Relaxed structures: AlAs0.25Sb0.75/AlSb on Al0.375Ga0.625Sb(001)

Each layer is strained to the substrate's lattice, and an alloy is one quasirandom cell.

Bulk AlAs0.25Sb0.75, strained in its (001) plane (16 Al, 4 As and 12 Sb atoms), relaxed in r2SCAN+rVV10:
32
Lattice="8.6691 0 0 0 8.6691 0 0 0 11.8912" pbc="T T T"
Al 0.099 0.112 0.745
Al 0.008 4.217 0.659
Al 4.325 4.204 0.686
Al 4.229 0.127 0.769
As 2.146 0.068 2.196
Sb 6.515 0.055 2.192
Sb 2.15 4.294 2.212
Sb 6.519 4.277 2.2
Al 2.157 6.622 3.573
Al 2.068 2.074 3.706
Al 6.506 6.507 3.658
Al 6.614 2.158 3.798
As 0.027 2.147 5.172
Sb 4.319 2.151 5.162
Sb 0.019 6.518 5.178
Sb 4.311 6.521 5.168
Al 0.002 0.121 6.627
Al 0.018 4.21 6.604
Al 4.336 0.021 6.717
Al 4.32 4.315 6.69
Sb 2.146 0.055 8.206
Sb 6.525 0.054 8.208
Sb 2.147 4.275 8.205
Sb 6.523 4.277 8.205
Al 2.15 6.5 9.64
Al 6.518 6.514 9.668
Al 2.167 2.164 9.833
Al 6.501 2.148 9.854
As 0.018 2.144 11.172
As 4.315 2.144 11.176
Sb 0.017 6.519 11.192
Sb 4.316 6.518 11.189

A superlattice of the two layers (48 Al, 6 As and 42 Sb atoms), relaxed in r2SCAN:
96
Lattice="8.6691 0 0 0 8.6691 0 0 0 36.431" pbc="T T T"
Al 0.007 4.34 0.667
Al 4.326 4.312 0.718
Al 4.217 0.024 0.814
Al 0.109 8.666 0.77
As 2.139 0.02 2.242
Sb 6.52 0.014 2.217
Sb 2.142 4.325 2.236
Sb 6.525 4.317 2.224
Al 2.154 6.61 3.65
Al 2.064 2.072 3.704
Al 6.508 6.506 3.73
Al 6.618 2.158 3.784
As 0.024 2.146 5.181
Sb 4.322 2.151 5.162
Sb 0.018 6.514 5.242
Sb 4.312 6.518 5.228
Al 0.017 4.197 6.638
Al 4.335 0.034 6.745
Al 0.001 0.131 6.66
Al 4.32 4.3 6.721
Sb 2.147 0.062 8.238
Sb 6.524 0.061 8.239
Sb 2.147 4.268 8.237
Sb 6.522 4.273 8.237
Al 2.151 6.5 9.67
Al 6.518 6.515 9.696
Al 2.166 2.165 9.869
Al 6.501 2.15 9.887
As 0.017 2.147 11.204
As 4.315 2.147 11.208
Sb 0.016 6.518 11.223
Sb 4.318 6.517 11.221
Al 0.007 4.215 12.586
Al 4.326 4.201 12.612
Al 0.096 0.117 12.666
Al 4.231 0.132 12.689
As 2.146 0.077 14.111
Sb 6.514 0.064 14.117
Sb 2.151 4.289 14.136
Sb 6.518 4.269 14.129
Al 2.158 6.63 15.473
Al 2.071 2.071 15.641
Al 6.505 6.509 15.567
Al 6.615 2.157 15.744
As 0.034 2.143 17.118
Sb 4.316 2.145 17.119
Sb 0.025 6.523 17.07
Sb 4.306 6.528 17.065
Al 0.032 4.235 18.511
Al 0.005 0.096 18.555
Al 4.305 4.344 18.604
Al 4.334 8.662 18.656
Sb 6.531 0.013 20.142
Sb 2.142 4.322 20.141
Sb 6.527 4.323 20.083
Sb 2.142 0.011 20.151
Al 2.165 2.169 21.702
Al 6.505 2.183 21.679
Al 2.139 6.499 21.677
Al 6.532 6.488 21.654
Sb 4.34 2.172 23.233
Sb 8.664 2.172 23.241
Sb 4.341 6.498 23.191
Sb 8.664 6.497 23.246
Al 8.666 0.002 24.785
Al -0.001 4.333 24.791
Al 4.336 4.344 24.77
Al 4.337 8.66 24.764
Sb 2.172 4.336 26.328
Sb 6.497 4.336 26.327
Sb 2.172 8.667 26.327
Sb 6.497 8.667 26.327
Al 2.169 2.17 27.88
Al 6.499 2.168 27.874
Al 2.167 6.499 27.881
Al 6.501 6.501 27.875
Sb 4.339 2.173 29.427
Sb 8.664 2.173 29.43
Sb 4.339 6.496 29.425
Sb 8.664 6.496 29.426
Al 4.349 4.336 30.985
Al 8.654 4.338 30.991
Al 4.336 8.668 30.961
Al 8.667 8.665 30.969
Sb 2.171 4.339 32.513
Sb 2.172 8.665 32.504
Sb 6.496 8.665 32.514
Sb 6.496 4.339 32.573
Al 2.168 2.165 34.043
Al 6.498 2.137 34.092
Al 2.182 6.504 34.06
Al 6.487 6.534 34.108
Sb 0.022 2.14 35.608
Sb 4.309 2.14 35.619
Sb 0.023 6.532 35.605
Sb 4.311 6.528 35.666
